Relaxed structures: P4/mbm Hf3Si2(110) on R-3m RbPrSe2(10-14)

5 cells of Hf3Si2(110) on 4 of RbPrSe2(10-14), with [1-10] along [20-2-1]; the film is strained by −3.9% and −4.9% in the plane and +3.1% along its normal. The learned potential PET-MAD placed the film on the substrate, for up to three pairs of terminations. DFT then relaxed up to 6 Å on each side of the interface, with the rest of the substrate held and the rest of the film rigid, and the same atoms of each slab alone.

The interface (90 Hf, 24 Pr, 24 Rb, 48 Se and 60 Si atoms), relaxed in r2SCAN+rVV10:
246
Lattice="0 9.3979 0 -17.5112 0 0 0 0 46.08" pbc="T T F"
Se -17.508 1.775 6.686
Se -13.13 1.775 6.686
Se -8.753 1.775 6.686
Se -4.375 1.775 6.686
Rb -15.316 8.479 6.75
Rb -10.939 8.479 6.75
Rb -6.561 8.479 6.75
Rb -2.183 8.479 6.75
Pr -15.323 3.685 7.068
Pr -10.945 3.685 7.068
Pr -6.567 3.685 7.068
Pr -2.19 3.685 7.068
Se -13.133 5.785 7.077
Se -8.755 5.785 7.077
Se -4.378 5.785 7.077
Se 0 5.785 7.077
Se -15.322 3.831 9.978
Se -10.945 3.831 9.978
Se -6.567 3.831 9.978
Se -2.189 3.831 9.978
Rb -13.132 1.173 10.08
Rb -8.754 1.173 10.08
Rb -4.377 1.173 10.08
Rb 0.001 1.173 10.08
Pr -13.135 5.929 10.07
Pr -8.757 5.929 10.07
Pr -4.379 5.929 10.07
Pr -0.002 5.929 10.07
Se -15.326 7.962 10.266
Se -10.949 7.962 10.266
Se -6.571 7.962 10.266
Se -2.193 7.962 10.266
Se -13.133 5.931 13.125
Se -8.756 5.931 13.125
Se -4.378 5.931 13.125
Se 0 5.931 13.125
Rb -15.322 3.28 13.317
Rb -10.944 3.28 13.317
Rb -6.567 3.28 13.317
Rb -2.189 3.28 13.317
Pr -15.322 7.979 13.317
Pr -10.944 7.979 13.317
Pr -6.567 7.979 13.317
Pr -2.189 7.979 13.317
Se -13.133 0.629 13.51
Se -8.756 0.629 13.51
Se -4.378 0.629 13.51
Se 0 0.629 13.51
Se -15.322 7.97 16.321
Se -10.944 7.97 16.321
Se -6.567 7.97 16.321
Se -2.189 7.97 16.321
Pr -13.133 0.62 16.513
Pr -8.756 0.62 16.513
Pr -4.378 0.62 16.513
Pr 0 0.62 16.513
Rb -13.133 5.319 16.513
Rb -8.756 5.319 16.513
Rb -4.378 5.319 16.513
Rb 0 5.319 16.513
Se -15.322 2.668 16.706
Se -10.944 2.668 16.706
Se -6.567 2.668 16.706
Se -2.189 2.668 16.706
Se -13.128 0.592 19.504
Se -8.761 0.647 19.508
Se -4.376 0.647 19.508
Se -0.009 0.593 19.503
Pr -15.324 2.671 19.709
Pr -10.969 2.706 19.717
Pr -2.168 2.707 19.716
Pr -6.568 2.766 19.688
Rb -10.962 7.355 19.726
Rb -6.569 7.37 19.713
Rb -2.175 7.356 19.726
Rb -15.324 7.331 19.798
Se -8.826 4.765 20.017
Se -4.312 4.766 20.017
Se -17.47 4.683 20.222
Se -13.179 4.683 20.221
Se -6.569 2.701 22.546
Se -15.327 2.006 22.634
Se -10.888 2.412 22.685
Se -2.253 2.411 22.683
Rb -8.624 0.06 22.849
Rb -4.517 0.059 22.849
Rb -12.956 9.21 22.829
Rb -0.186 9.209 22.826
Pr -8.805 4.555 23.145
Pr -4.334 4.555 23.147
Se -6.572 6.698 23.081
Pr -17.36 4.081 23.408
Pr -13.295 4.082 23.408
Se -15.328 6.33 23.878
Se -11.398 6.323 23.931
Se -1.744 6.324 23.932
Si -15.329 2.522 25.212
Si -11.483 2.51 25.263
Si -8.158 2.543 25.327
Si -4.987 2.543 25.328
Si -1.661 2.509 25.264
Hf -6.573 7.127 25.665
Hf -17.096 7.145 25.828
Hf -13.562 7.149 25.831
Hf -9.985 7.226 25.954
Hf -3.158 7.228 25.956
Hf -15.323 4.865 26.461
Hf -11.731 4.864 26.531
Hf -1.42 4.863 26.532
Hf -15.336 0.167 26.576
Hf -11.765 0.178 26.621
Hf -8.171 0.194 26.622
Hf -4.979 0.194 26.622
Hf -1.369 0.178 26.62
Hf -8.265 4.863 26.689
Hf -4.879 4.865 26.689
Hf -17.124 2.532 27.24
Hf -13.531 2.528 27.238
Hf -10.011 2.511 27.449
Hf -3.134 2.51 27.448
Hf -6.572 2.53 27.539
Si -15.329 7.205 27.834
Si -11.829 7.206 27.869
Si -8.239 7.228 27.925
Si -4.906 7.228 27.925
Si -1.315 7.206 27.869
Si -15.327 3.682 29.043
Si -15.328 1.369 29.058
Si -11.831 1.357 29.119
Si -1.314 1.357 29.119
Si -11.827 3.687 29.106
Si -1.32 3.688 29.107
Hf -17.075 5.587 29.111
Hf -13.581 5.588 29.11
Hf -10.069 5.605 29.134
Hf -3.077 5.606 29.134
Hf -17.076 8.841 29.105
Hf -13.58 8.841 29.103
Hf -10.069 8.831 29.132
Hf -3.075 8.831 29.131
Si -8.328 1.346 29.201
Si -4.817 1.345 29.201
Si -8.339 3.683 29.206
Si -4.806 3.683 29.205
Hf -6.572 5.576 29.208
Hf -6.573 8.85 29.229
Si -15.328 7.217 30.372
Si -11.834 7.216 30.387
Si -8.338 7.216 30.421
Si -4.807 7.216 30.421
Si -1.312 7.216 30.387
Hf -17.073 2.517 30.883
Hf -13.583 2.516 30.883
Hf -10.09 2.513 30.927
Hf -6.572 2.516 30.944
Hf -3.055 2.512 30.928
Hf -15.328 0.166 31.692
Hf -11.826 0.166 31.692
Hf -8.324 0.166 31.692
Hf -4.822 0.166 31.692
Hf -1.319 0.166 31.692
Hf -15.328 4.865 31.691
Hf -11.826 4.865 31.691
Hf -8.324 4.865 31.691
Hf -4.821 4.865 31.691
Hf -1.319 4.865 31.691
Hf -17.079 7.215 32.474
Hf -13.577 7.215 32.474
Hf -10.075 7.215 32.474
Hf -6.572 7.215 32.474
Hf -3.07 7.215 32.474
Si -15.328 2.516 32.977
Si -11.826 2.516 32.977
Si -8.323 2.516 32.977
Si -4.821 2.516 32.977
Si -1.319 2.516 32.977
Hf -17.079 0.9 34.239
Hf -13.577 0.9 34.239
Hf -10.075 0.9 34.239
Hf -6.572 0.9 34.239
Hf -3.07 0.9 34.239
Hf -17.079 4.132 34.239
Hf -13.577 4.132 34.239
Hf -10.075 4.132 34.239
Hf -6.572 4.132 34.239
Hf -3.07 4.132 34.239
Si -15.328 6.05 34.24
Si -11.826 6.05 34.24
Si -8.323 6.05 34.24
Si -4.821 6.05 34.24
Si -1.319 6.05 34.24
Si -15.328 8.381 34.24
Si -11.826 8.381 34.24
Si -8.324 8.381 34.24
Si -4.822 8.381 34.24
Si -1.319 8.381 34.24
Si -15.326 2.516 35.501
Si -11.824 2.516 35.501
Si -8.322 2.516 35.501
Si -4.82 2.516 35.501
Si -1.317 2.516 35.501
Hf -17.081 7.217 35.992
Hf -13.578 7.217 35.992
Hf -10.076 7.217 35.992
Hf -6.574 7.217 35.992
Hf -3.072 7.217 35.992
Hf -15.332 0.165 36.761
Hf -11.83 0.165 36.761
Hf -8.328 0.165 36.761
Hf -4.825 0.165 36.761
Hf -1.323 0.165 36.761
Hf -15.331 4.866 36.761
Hf -11.829 4.866 36.761
Hf -8.326 4.866 36.761
Hf -4.824 4.866 36.761
Hf -1.322 4.866 36.761
Hf -17.079 2.516 37.594
Hf -13.576 2.516 37.594
Hf -10.074 2.516 37.594
Hf -6.572 2.516 37.594
Hf -3.07 2.516 37.594
Si -15.33 7.215 38.067
Si -11.828 7.215 38.067
Si -8.326 7.215 38.067
Si -4.823 7.215 38.067
Si -1.321 7.215 38.067
Hf -17.082 5.594 39.199
Hf -13.58 5.594 39.199
Hf -10.078 5.594 39.199
Hf -6.575 5.594 39.199
Hf -3.073 5.594 39.199
Hf -17.08 8.834 39.204
Hf -13.578 8.834 39.204
Hf -10.076 8.834 39.204
Hf -6.574 8.834 39.204
Hf -3.071 8.834 39.204
Si -15.331 1.35 39.338
Si -11.829 1.35 39.338
Si -8.327 1.35 39.338
Si -4.824 1.35 39.338
Si -1.322 1.35 39.338
Si -15.329 3.681 39.341
Si -11.826 3.681 39.341
Si -8.324 3.681 39.341
Si -4.822 3.681 39.341
Si -1.32 3.681 39.341

The strained slab of P4/mbm Hf3Si2(110) alone (90 Hf and 60 Si atoms), relaxed in r2SCAN+rVV10:
150
Lattice="0 9.3979 0 -17.5112 0 0 0 0 28" pbc="T T F"
Si -15.33 2.511 6.955
Si -11.827 2.511 6.955
Si -8.325 2.511 6.955
Si -4.823 2.511 6.955
Si -1.321 2.511 6.955
Hf -17.08 7.21 7.547
Hf -13.578 7.21 7.547
Hf -10.076 7.21 7.547
Hf -6.573 7.21 7.547
Hf -3.071 7.21 7.547
Hf -15.329 0.174 8.265
Hf -11.826 0.174 8.265
Hf -8.324 0.174 8.265
Hf -4.822 0.174 8.265
Hf -1.32 0.174 8.265
Hf -15.329 4.848 8.265
Hf -11.827 4.848 8.265
Hf -8.325 4.848 8.265
Hf -4.823 4.848 8.265
Hf -1.32 4.848 8.265
Hf -17.08 2.511 9.094
Hf -13.578 2.511 9.094
Hf -10.076 2.511 9.094
Hf -6.573 2.511 9.094
Hf -3.071 2.511 9.094
Si -15.329 7.21 9.548
Si -11.827 7.21 9.548
Si -8.325 7.21 9.548
Si -4.822 7.21 9.548
Si -1.32 7.21 9.548
Si -15.329 1.341 10.821
Si -11.827 1.341 10.821
Si -8.325 1.341 10.821
Si -4.822 1.341 10.821
Si -1.32 1.341 10.821
Si -15.329 3.681 10.821
Si -11.827 3.681 10.821
Si -8.325 3.681 10.821
Si -4.822 3.681 10.821
Si -1.32 3.681 10.821
Hf -17.08 5.59 10.813
Hf -13.578 5.59 10.813
Hf -10.076 5.59 10.813
Hf -6.573 5.59 10.813
Hf -3.071 5.59 10.813
Hf -17.08 8.83 10.813
Hf -13.578 8.83 10.813
Hf -10.076 8.83 10.813
Hf -6.573 8.83 10.813
Hf -3.071 8.83 10.813
Si -15.329 7.21 12.07
Si -11.827 7.21 12.07
Si -8.325 7.21 12.07
Si -4.822 7.21 12.07
Si -1.32 7.21 12.07
Hf -17.08 2.511 12.591
Hf -13.578 2.511 12.591
Hf -10.076 2.511 12.591
Hf -6.573 2.511 12.591
Hf -3.071 2.511 12.591
Hf -15.329 0.162 13.363
Hf -11.827 0.162 13.363
Hf -8.325 0.162 13.363
Hf -4.822 0.162 13.363
Hf -1.32 0.162 13.363
Hf -15.329 4.861 13.362
Hf -11.827 4.861 13.362
Hf -8.325 4.861 13.362
Hf -4.822 4.861 13.362
Hf -1.32 4.861 13.362
Hf -17.08 7.21 14.146
Hf -13.578 7.21 14.146
Hf -10.076 7.21 14.146
Hf -6.573 7.21 14.146
Hf -3.071 7.21 14.146
Si -15.329 2.512 14.648
Si -11.826 2.512 14.648
Si -8.324 2.512 14.648
Si -4.822 2.512 14.648
Si -1.32 2.512 14.648
Hf -17.08 0.895 15.911
Hf -13.578 0.895 15.911
Hf -10.076 0.895 15.911
Hf -6.573 0.895 15.911
Hf -3.071 0.895 15.911
Hf -17.08 4.127 15.91
Hf -13.578 4.127 15.91
Hf -10.076 4.127 15.91
Hf -6.573 4.127 15.91
Hf -3.071 4.127 15.91
Si -15.329 6.045 15.911
Si -11.827 6.045 15.911
Si -8.324 6.045 15.911
Si -4.822 6.045 15.911
Si -1.32 6.045 15.911
Si -15.329 8.376 15.911
Si -11.827 8.376 15.911
Si -8.325 8.376 15.911
Si -4.822 8.376 15.911
Si -1.32 8.376 15.911
Si -15.327 2.511 17.173
Si -11.825 2.511 17.173
Si -8.323 2.511 17.173
Si -4.821 2.511 17.173
Si -1.318 2.511 17.173
Hf -17.081 7.212 17.664
Hf -13.579 7.212 17.664
Hf -10.077 7.212 17.664
Hf -6.575 7.212 17.664
Hf -3.073 7.212 17.664
Hf -15.333 0.16 18.433
Hf -11.831 0.16 18.433
Hf -8.328 0.16 18.433
Hf -4.826 0.16 18.433
Hf -1.324 0.16 18.433
Hf -15.332 4.862 18.433
Hf -11.829 4.862 18.433
Hf -8.327 4.862 18.433
Hf -4.825 4.862 18.433
Hf -1.323 4.862 18.433
Hf -17.08 2.511 19.266
Hf -13.577 2.511 19.266
Hf -10.075 2.511 19.266
Hf -6.573 2.511 19.266
Hf -3.071 2.511 19.266
Si -15.331 7.21 19.738
Si -11.829 7.21 19.738
Si -8.327 7.21 19.738
Si -4.824 7.21 19.738
Si -1.322 7.21 19.738
Hf -17.083 5.589 20.871
Hf -13.581 5.589 20.871
Hf -10.079 5.589 20.871
Hf -6.576 5.589 20.871
Hf -3.074 5.589 20.871
Hf -17.081 8.829 20.875
Hf -13.579 8.829 20.875
Hf -10.077 8.829 20.875
Hf -6.575 8.829 20.875
Hf -3.072 8.829 20.875
Si -15.332 1.346 21.01
Si -11.83 1.346 21.01
Si -8.328 1.346 21.01
Si -4.825 1.346 21.01
Si -1.323 1.346 21.01
Si -15.33 3.676 21.013
Si -11.827 3.676 21.013
Si -8.325 3.676 21.013
Si -4.823 3.676 21.013
Si -1.321 3.676 21.013

The interface (90 Hf, 24 Pr, 24 Rb, 48 Se and 60 Si atoms), relaxed in r2SCAN+rVV10:
246
Lattice="0 9.3979 0 -17.5112 0 0 0 0 48" pbc="T T F"
Se -17.508 1.775 7.416
Se -13.13 1.775 7.416
Se -8.753 1.775 7.416
Se -4.375 1.775 7.416
Rb -15.316 8.479 7.48
Rb -10.939 8.479 7.48
Rb -6.561 8.479 7.48
Rb -2.183 8.479 7.48
Pr -15.323 3.685 7.798
Pr -10.945 3.685 7.798
Pr -6.567 3.685 7.798
Pr -2.19 3.685 7.798
Se -13.133 5.785 7.807
Se -8.755 5.785 7.807
Se -4.378 5.785 7.807
Se 0 5.785 7.807
Se -15.322 3.831 10.708
Se -10.945 3.831 10.708
Se -6.567 3.831 10.708
Se -2.189 3.831 10.708
Rb -13.132 1.173 10.81
Rb -8.754 1.173 10.81
Rb -4.377 1.173 10.81
Rb 0.001 1.173 10.81
Pr -13.135 5.929 10.8
Pr -8.757 5.929 10.8
Pr -4.379 5.929 10.8
Pr -0.002 5.929 10.8
Se -15.326 7.962 10.996
Se -10.949 7.962 10.996
Se -6.571 7.962 10.996
Se -2.193 7.962 10.996
Se -13.133 5.931 13.855
Se -8.756 5.931 13.855
Se -4.378 5.931 13.855
Se 0 5.931 13.855
Rb -15.322 3.28 14.047
Rb -10.944 3.28 14.047
Rb -6.567 3.28 14.047
Rb -2.189 3.28 14.047
Pr -15.322 7.979 14.047
Pr -10.944 7.979 14.047
Pr -6.567 7.979 14.047
Pr -2.189 7.979 14.047
Se -13.133 0.629 14.24
Se -8.756 0.629 14.24
Se -4.378 0.629 14.24
Se 0 0.629 14.24
Se -15.322 7.97 17.051
Se -10.944 7.97 17.051
Se -6.567 7.97 17.051
Se -2.189 7.97 17.051
Pr -13.133 0.62 17.243
Pr -8.756 0.62 17.243
Pr -4.378 0.62 17.243
Pr 0 0.62 17.243
Rb -13.133 5.319 17.243
Rb -8.756 5.319 17.243
Rb -4.378 5.319 17.243
Rb 0 5.319 17.243
Se -15.322 2.668 17.436
Se -10.944 2.668 17.436
Se -6.567 2.668 17.436
Se -2.189 2.668 17.436
Se -13.121 0.592 20.123
Se -0.007 0.591 20.124
Se -8.7 0.62 20.194
Se -4.429 0.62 20.194
Pr -6.564 2.701 20.335
Rb -15.319 7.26 20.431
Pr -15.319 2.679 20.486
Pr -10.98 2.671 20.548
Pr -2.147 2.672 20.548
Rb -10.963 7.243 20.461
Rb -6.563 7.236 20.487
Rb -2.164 7.242 20.461
Se -17.492 4.673 20.843
Se -13.144 4.673 20.844
Se -8.736 4.612 21.034
Se -4.39 4.612 21.036
Rb -17.377 9.24 23.07
Rb -13.253 9.238 23.068
Rb -8.862 9.078 23.176
Rb -4.251 9.081 23.177
Se -15.315 2.222 23.484
Se -11.162 2.182 23.528
Se -1.955 2.185 23.527
Pr -17.343 4.268 24.069
Pr -13.285 4.266 24.07
Se -11.327 6.728 24.102
Se -1.79 6.728 24.103
Se -15.314 6.794 24.125
Pr -9.26 4.296 24.23
Pr -3.86 4.299 24.23
Se -6.561 6.303 24.488
Se -6.558 1.747 24.715
Hf -17.061 8.139 25.944
Hf -13.566 8.136 25.944
Hf -10.097 8.218 26.054
Hf -3.02 8.217 26.056
Hf -6.557 8.533 26.086
Hf -15.307 1.443 26.416
Hf -11.643 1.474 26.419
Hf -1.481 1.474 26.418
Hf -8.491 1.422 26.68
Hf -4.623 1.422 26.679
Hf -15.317 5.907 26.741
Hf -11.785 5.932 26.764
Hf -1.326 5.931 26.763
Hf -8.182 6.029 26.788
Hf -4.936 6.03 26.788
Hf -17.083 3.65 27.513
Hf -6.558 3.627 27.525
Hf -13.544 3.654 27.512
Hf -10.016 3.748 27.545
Hf -3.1 3.749 27.545
Si -15.313 8.407 27.886
Si -11.841 8.403 27.935
Si -1.274 8.403 27.935
Si -8.328 8.419 27.99
Si -4.789 8.419 27.991
Hf -17.068 0.611 29.171
Hf -13.558 0.609 29.171
Hf -10.078 0.606 29.22
Hf -6.558 0.641 29.201
Hf -3.038 0.606 29.221
Si -15.312 2.49 29.169
Si -11.804 2.511 29.192
Si -8.33 2.518 29.249
Si -4.785 2.518 29.249
Si -1.313 2.51 29.193
Si -15.314 4.819 29.221
Si -11.822 4.847 29.249
Si -1.293 4.846 29.249
Hf -17.048 6.76 29.217
Hf -13.579 6.759 29.216
Hf -10.061 6.761 29.228
Hf -6.558 6.792 29.239
Hf -3.054 6.761 29.228
Si -8.287 4.851 29.267
Si -4.829 4.852 29.267
Si -15.313 8.398 30.452
Si -11.828 8.386 30.467
Si -8.311 8.4 30.484
Si -4.805 8.4 30.484
Si -1.287 8.386 30.467
Hf -17.064 3.668 30.983
Hf -13.562 3.669 30.983
Hf -10.066 3.686 30.999
Hf -6.558 3.676 30.997
Hf -3.05 3.687 30.999
Hf -15.314 1.338 31.772
Hf -11.811 1.338 31.772
Hf -8.309 1.338 31.772
Hf -4.807 1.338 31.772
Hf -1.305 1.338 31.772
Hf -15.313 6.037 31.771
Hf -11.811 6.037 31.771
Hf -8.309 6.037 31.771
Hf -4.806 6.037 31.771
Hf -1.304 6.037 31.771
Hf -17.064 8.387 32.554
Hf -13.562 8.387 32.554
Hf -10.06 8.387 32.554
Hf -6.558 8.387 32.554
Hf -3.055 8.387 32.554
Si -15.313 3.688 33.057
Si -11.811 3.688 33.057
Si -8.309 3.688 33.057
Si -4.806 3.688 33.057
Si -1.304 3.688 33.057
Si -15.313 0.155 34.32
Si -11.811 0.155 34.32
Si -8.309 0.155 34.32
Si -4.807 0.155 34.32
Si -1.304 0.155 34.32
Hf -17.064 2.072 34.32
Hf -13.562 2.072 34.32
Hf -10.06 2.072 34.32
Hf -6.558 2.072 34.32
Hf -3.055 2.072 34.32
Hf -17.064 5.304 34.319
Hf -13.562 5.304 34.319
Hf -10.06 5.304 34.319
Hf -6.558 5.304 34.319
Hf -3.055 5.304 34.319
Si -15.313 7.222 34.32
Si -11.811 7.222 34.32
Si -8.309 7.222 34.32
Si -4.806 7.222 34.32
Si -1.304 7.222 34.32
Si -15.312 3.688 35.557
Si -11.81 3.688 35.557
Si -8.308 3.688 35.557
Si -4.806 3.688 35.557
Si -1.303 3.688 35.557
Hf -17.065 8.389 36.101
Hf -13.563 8.389 36.101
Hf -10.061 8.389 36.101
Hf -6.559 8.389 36.101
Hf -3.056 8.389 36.101
Hf -15.316 1.329 36.838
Hf -11.814 1.329 36.838
Hf -8.312 1.329 36.838
Hf -4.809 1.329 36.838
Hf -1.307 1.329 36.838
Hf -15.315 6.045 36.836
Hf -11.813 6.045 36.836
Hf -8.311 6.045 36.836
Hf -4.809 6.045 36.836
Hf -1.306 6.045 36.836
Hf -17.064 3.69 37.611
Hf -13.562 3.69 37.611
Hf -10.06 3.69 37.611
Hf -6.558 3.69 37.611
Hf -3.055 3.69 37.611
Si -15.315 8.387 38.161
Si -11.812 8.387 38.161
Si -8.31 8.387 38.161
Si -4.808 8.387 38.161
Si -1.306 8.387 38.161
Si -15.316 2.55 39.335
Si -11.813 2.55 39.335
Si -8.311 2.55 39.335
Si -4.809 2.55 39.335
Si -1.307 2.55 39.335
Si -15.314 4.828 39.334
Si -11.812 4.828 39.334
Si -8.309 4.828 39.334
Si -4.807 4.828 39.334
Si -1.305 4.828 39.334
Hf -17.066 0.631 39.434
Hf -13.564 0.631 39.434
Hf -10.062 0.631 39.434
Hf -6.56 0.631 39.434
Hf -3.057 0.631 39.434
Hf -17.065 6.745 39.434
Hf -13.563 6.745 39.434
Hf -10.061 6.745 39.434
Hf -6.558 6.745 39.434
Hf -3.056 6.745 39.434
Si -15.313 8.387 40.572
Si -11.811 8.387 40.572
Si -8.309 8.387 40.572
Si -4.807 8.387 40.572
Si -1.305 8.387 40.572

The strained slab of P4/mbm Hf3Si2(110) alone (90 Hf and 60 Si atoms), relaxed in r2SCAN+rVV10:
150
Lattice="0 9.3979 0 -17.5112 0 0 0 0 28" pbc="T T F"
Hf -17.062 8.355 6.692
Hf -13.56 8.398 6.689
Hf -10.062 8.378 6.689
Hf -6.552 8.367 6.689
Hf -3.057 8.405 6.691
Hf -15.366 1.362 7.39
Hf -11.784 1.359 7.399
Hf -8.293 1.363 7.39
Hf -4.854 1.36 7.397
Hf -1.24 1.361 7.391
Hf -15.255 6.003 7.395
Hf -11.836 6 7.39
Hf -8.322 6.005 7.4
Hf -4.757 6 7.391
Hf -1.367 6.002 7.392
Hf -17.063 3.704 8.221
Hf -13.562 3.666 8.221
Hf -10.058 3.683 8.22
Hf -6.556 3.693 8.221
Hf -3.053 3.661 8.221
Si -15.311 8.38 8.666
Si -11.81 8.381 8.666
Si -8.307 8.38 8.665
Si -4.805 8.381 8.667
Si -1.304 8.38 8.665
Hf -17.062 0.6 9.921
Hf -13.563 0.609 9.908
Hf -10.055 0.605 9.914
Hf -6.56 0.603 9.918
Hf -3.053 0.611 9.906
Si -15.318 2.514 9.915
Si -11.806 2.51 9.918
Si -8.306 2.516 9.913
Si -4.811 2.511 9.918
Si -1.295 2.513 9.916
Si -11.812 4.848 9.913
Si -4.8 4.848 9.914
Si -15.305 4.852 9.917
Si -8.309 4.853 9.918
Si -1.31 4.851 9.916
Hf -17.064 6.753 9.905
Hf -13.558 6.761 9.919
Hf -10.062 6.758 9.912
Hf -6.553 6.755 9.909
Hf -3.055 6.763 9.921
Si -15.312 8.379 11.172
Si -11.809 8.383 11.172
Si -8.308 8.378 11.172
Si -4.805 8.383 11.172
Si -1.303 8.38 11.172
Hf -17.063 3.684 11.684
Hf -13.561 3.68 11.684
Hf -10.058 3.682 11.685
Hf -6.556 3.683 11.684
Hf -3.054 3.679 11.684
Hf -15.312 1.332 12.47
Hf -11.81 1.332 12.47
Hf -8.307 1.332 12.47
Hf -4.805 1.332 12.47
Hf -1.303 1.332 12.47
Hf -15.312 6.031 12.469
Hf -11.809 6.031 12.469
Hf -8.307 6.031 12.469
Hf -4.805 6.031 12.469
Hf -1.303 6.031 12.469
Hf -17.063 8.381 13.253
Hf -13.561 8.381 13.253
Hf -10.059 8.381 13.253
Hf -6.556 8.381 13.253
Hf -3.054 8.381 13.253
Si -15.312 3.682 13.755
Si -11.809 3.682 13.755
Si -8.307 3.682 13.755
Si -4.805 3.682 13.755
Si -1.302 3.682 13.755
Si -15.312 0.149 15.018
Si -11.81 0.149 15.018
Si -8.307 0.149 15.018
Si -4.805 0.149 15.018
Si -1.303 0.149 15.018
Hf -17.063 2.066 15.018
Hf -13.561 2.066 15.018
Hf -10.058 2.066 15.018
Hf -6.556 2.066 15.018
Hf -3.054 2.066 15.018
Hf -17.063 5.298 15.017
Hf -13.561 5.298 15.017
Hf -10.058 5.298 15.017
Hf -6.556 5.298 15.017
Hf -3.054 5.298 15.017
Si -15.312 7.216 15.018
Si -11.809 7.216 15.018
Si -8.307 7.216 15.018
Si -4.805 7.216 15.018
Si -1.303 7.216 15.018
Si -15.311 3.681 16.255
Si -11.809 3.681 16.255
Si -8.306 3.681 16.255
Si -4.804 3.681 16.255
Si -1.302 3.681 16.255
Hf -17.064 8.383 16.799
Hf -13.562 8.383 16.799
Hf -10.059 8.383 16.799
Hf -6.557 8.383 16.799
Hf -3.055 8.383 16.799
Hf -15.315 1.323 17.536
Hf -11.812 1.323 17.536
Hf -8.31 1.323 17.536
Hf -4.808 1.323 17.536
Hf -1.306 1.323 17.536
Hf -15.314 6.039 17.535
Hf -11.812 6.039 17.535
Hf -8.309 6.039 17.535
Hf -4.807 6.039 17.535
Hf -1.305 6.039 17.535
Hf -17.063 3.683 18.309
Hf -13.561 3.683 18.309
Hf -10.059 3.683 18.309
Hf -6.556 3.683 18.309
Hf -3.054 3.683 18.309
Si -15.313 8.381 18.859
Si -11.811 8.381 18.859
Si -8.309 8.381 18.859
Si -4.806 8.381 18.859
Si -1.304 8.381 18.859
Si -15.314 2.544 20.033
Si -11.812 2.544 20.033
Si -8.31 2.544 20.033
Si -4.808 2.544 20.033
Si -1.305 2.544 20.033
Si -15.312 4.822 20.033
Si -11.81 4.822 20.033
Si -8.308 4.822 20.033
Si -4.806 4.822 20.033
Si -1.303 4.822 20.033
Hf -17.065 0.625 20.132
Hf -13.563 0.625 20.132
Hf -10.06 0.625 20.132
Hf -6.558 0.625 20.132
Hf -3.056 0.625 20.132
Hf -17.064 6.738 20.132
Hf -13.561 6.738 20.132
Hf -10.059 6.738 20.132
Hf -6.557 6.738 20.132
Hf -3.055 6.738 20.132
Si -15.312 8.38 21.27
Si -11.81 8.38 21.27
Si -8.307 8.38 21.27
Si -4.805 8.38 21.27
Si -1.303 8.38 21.27
